Relaxed structures from a DFT study of gaseous MoOBr3; name: tribromooxomolybdenum

They can include metastable forms and fragments. An ion may have rearranged or come apart. Learned potentials proposed many of the starting structures.

The neutral form of MoOBr3 (3 Br, 1 Mo and 1 O atoms, doublet), relaxed in ωB97X-D3(BJ):
5
pbc="F F F"
Mo -0.005 -0.234 0.031
O 0.376 -1.638 -0.719
Br -2.343 0.148 0.28
Br 0.635 1.451 -1.525
Br 1.337 0.273 1.933

The cation of MoOBr3 (3 Br, 1 Mo and 1 O atoms, charge +1, singlet), relaxed in ωB97X-D3(BJ):
5
pbc="F F F"
Mo 0.019 -0.092 -0.037
O 0.326 -1.574 -0.624
Br -2.245 0.063 0.349
Br 0.695 1.449 -1.607
Br 1.205 0.155 1.92

The anion of MoOBr3 (3 Br, 1 Mo and 1 O atoms, charge -1, triplet), relaxed in ωB97X-D3(BJ):
5
pbc="F F F"
Mo 0.017 -0.271 -0.099
O 0.119 -1.826 -0.672
Br -2.28 0.446 0.558
Br 0.749 1.479 -1.717
Br 1.395 0.171 1.931
